Relaxed crystal structures

AgBiS2 (Pnma), relaxed in r2SCAN+rVV10:
{"group": "Pnma", "cell": {"a": 6.215, "b": 4.012, "c": 15.759}, "sites": [["Bi", "4c", 0.2568, 0.25, 0.0666], ["Ag", "4c", 0.2042, 0.25, 0.8323], ["S", "4c", 0.1691, 0.25, 0.4233], ["S", "4c", 0.2946, 0.25, 0.6761]]}

Pb2Bi2S5 (Pnma), relaxed in r2SCAN+rVV10:
{"group": "Pnma", "cell": {"a": 20.063, "b": 4.087, "c": 11.353}, "sites": [["Pb", "4c", 0.7111, 0.75, 0.1735], ["Pb", "4c", 0.6, 0.75, 0.5018], ["Bi", "4c", 0.6301, 0.25, 0.8874], ["Bi", "4c", 0.5272, 0.25, 0.2123], ["S", "4c", 0.6684, 0.75, 0.7517], ["S", "4c", 0.7376, 0.25, 1.0023], ["S", "4c", 0.5796, 0.75, 0.068], ["S", "4c", 0.6356, 0.25, 0.3264], ["S", "4c", 0.4798, 0.75, 0.3647]]}
